Relaxed crystal structures

Nd3Ir (Pnma), relaxed in r2SCAN:
{"group": "Pnma", "cell": {"a": 7.35, "b": 9.905, "c": 6.558}, "sites": [["Nd", "4c", 0.0383, 0.25, 0.1437], ["Nd", "8d", 0.1705, 0.0667, 0.6755], ["Ir", "4c", 0.3797, 0.25, 0.9405]]}

Cr3IrN (Pm-3m), relaxed in r2SCAN:
{"group": "Pm-3m", "cell": {"a": 3.883}, "sites": [["Cr", "3c", 0, 0.5, 0.5], ["Ir", "1a", 0, 0, 0], ["N", "1b", 0.5, 0.5, 0.5]]}

GdIrGe (Pnma), relaxed in r2SCAN:
{"group": "Pnma", "cell": {"a": 6.975, "b": 4.344, "c": 7.541}, "sites": [["Gd", "4c", 0.0012, 0.25, 0.1913], ["Ir", "4c", 0.341, 0.25, 0.9318], ["Ge", "4c", 0.2032, 0.25, 0.6071]]}

MgIrGe (Pnma), relaxed in r2SCAN:
{"group": "Pnma", "cell": {"a": 6.624, "b": 4.117, "c": 7.179}, "sites": [["Mg", "4c", -0.0159, 0.25, 0.1681], ["Ir", "4c", 0.3403, 0.25, 0.9594], ["Ge", "4c", 0.2075, 0.25, 0.6372]]}

Mg2Ir5ZnB2 (P4/mbm), relaxed in r2SCAN:
{"group": "P4/mbm", "cell": {"a": 9.387, "c": 2.92}, "sites": [["Mg", "4g", 0.1767, 0.6767, 0], ["Zn", "2a", 0, 0, 0], ["Ir", "2c", 0, 0.5, 0.5], ["Ir", "8j", 0.0708, 0.2152, 0.5], ["B", "4g", 0.373, 0.873, 0]]}
